Relaxed surfaces of AuZnAl (F-43m)

Miller indices refer to the conventional cell with roughly a = 6.0 Å. A slab's termination, or an adsorbate's site, needn't be the most stable one. Unless it was free, the lattice is the bulk crystal's, which may come from another functional.

A (111) slab (3 Al, 3 Au and 3 Zn atoms), relaxed in r2SCAN with the first 3 atoms held:
9
Lattice="4.2505 0 0 -2.1252 3.681 0 0 0 22.8962" pbc="T T F"
Zn 0 2.454 10.58
Au 2.125 1.227 11.448
Al 0 0 12.316
Zn 0 0 7.457
Au 0 2.454 8.005
Al 2.125 1.227 8.8
Zn 2.125 1.227 14.066
Au 0 0 14.928
Al 0 2.454 15.442

A (111) slab with CO2H added as an adsorbate (9 Al, 9 Au, 1 C, 1 H, 2 O and 9 Zn atoms), relaxed in r2SCAN with the first 18 atoms held:
31
Lattice="0 7.362 0 -6.3757 3.681 0 0 0 22.8962" pbc="T T F"
Zn 0 0 6.207
Zn -2.125 3.681 6.207
Zn -4.25 7.362 6.207
Au -4.25 2.454 6.755
Au 0 2.454 6.755
Au -2.125 6.135 6.755
Al -2.125 1.227 7.55
Al -4.25 4.908 7.55
Al 0 4.908 7.55
Zn -4.25 2.454 9.33
Zn 0 2.454 9.33
Zn -2.125 6.135 9.33
Au -2.125 1.227 10.198
Au -4.25 4.908 10.198
Au 0 4.908 10.198
Al 0 0 11.066
Al -2.125 3.681 11.066
Al -4.25 7.362 11.066
Zn -2.139 1.235 12.791
Zn -4.311 4.878 12.789
Zn -0.004 4.975 12.789
Au -2.168 3.685 13.645
Au -4.275 7.397 13.645
Au -0.031 0.018 13.779
Al -0.024 2.533 14.004
Al -2.205 6.116 14.004
Al -4.183 2.415 14.376
C -5.884 3.397 15.857
O -4.813 2.779 16.105
H -0.975 0.563 16.645
O -0.176 0.101 16.932

A (111) slab with CO2H added as an adsorbate (9 Al, 9 Au, 1 C, 1 H, 2 O and 9 Zn atoms), relaxed in r2SCAN with the first 18 atoms held:
31
Lattice="0 7.362 0 -6.3757 3.681 0 0 0 22.8962" pbc="T T F"
Zn 0 0 6.207
Zn -2.125 3.681 6.207
Zn -4.25 7.362 6.207
Au -4.25 2.454 6.755
Au 0 2.454 6.755
Au -2.125 6.135 6.755
Al -2.125 1.227 7.55
Al -4.25 4.908 7.55
Al 0 4.908 7.55
Zn -4.25 2.454 9.33
Zn 0 2.454 9.33
Zn -2.125 6.135 9.33
Au -2.125 1.227 10.198
Au -4.25 4.908 10.198
Au 0 4.908 10.198
Al 0 0 11.066
Al -2.125 3.681 11.066
Al -4.25 7.362 11.066
Zn -0.132 4.734 12.821
Zn -4.371 4.832 12.803
Zn -2.325 8.569 12.823
Au -0.245 7.212 13.483
Au -2.192 3.531 13.81
Au -4.408 7.39 13.783
Al -2.355 6.005 14.113
Al -4.451 2.576 14.482
Al -6.351 5.904 14.454
O -5.796 4.909 16
C -5.205 3.779 16.078
O -5.051 3.331 17.318
H -5.446 3.979 17.93

A (111) slab with CO2H added as an adsorbate (9 Al, 9 Au, 1 C, 1 H, 2 O and 9 Zn atoms), relaxed in r2SCAN with the first 18 atoms held:
31
Lattice="0 7.362 0 -6.3757 3.681 0 0 0 22.8962" pbc="T T F"
Zn 0 0 6.207
Zn -2.125 3.681 6.207
Zn -4.25 7.362 6.207
Au -4.25 2.454 6.755
Au 0 2.454 6.755
Au -2.125 6.135 6.755
Al -2.125 1.227 7.55
Al -4.25 4.908 7.55
Al 0 4.908 7.55
Zn -4.25 2.454 9.33
Zn 0 2.454 9.33
Zn -2.125 6.135 9.33
Au -2.125 1.227 10.198
Au -4.25 4.908 10.198
Au 0 4.908 10.198
Al 0 0 11.066
Al -2.125 3.681 11.066
Al -4.25 7.362 11.066
Zn -2.03 1.173 12.829
Zn -4.091 4.891 12.833
Zn -6.28 8.461 12.834
Au -6.203 3.582 13.507
Au -1.996 3.694 13.755
Au -4.196 7.246 13.755
Al -4.087 2.361 14.077
Al -6.364 5.963 14.43
Al -1.969 6.213 14.431
O -0.398 1.544 16.119
O -1.538 6.936 16.122
C -0.97 0.561 16.665
H -0.973 0.565 17.762
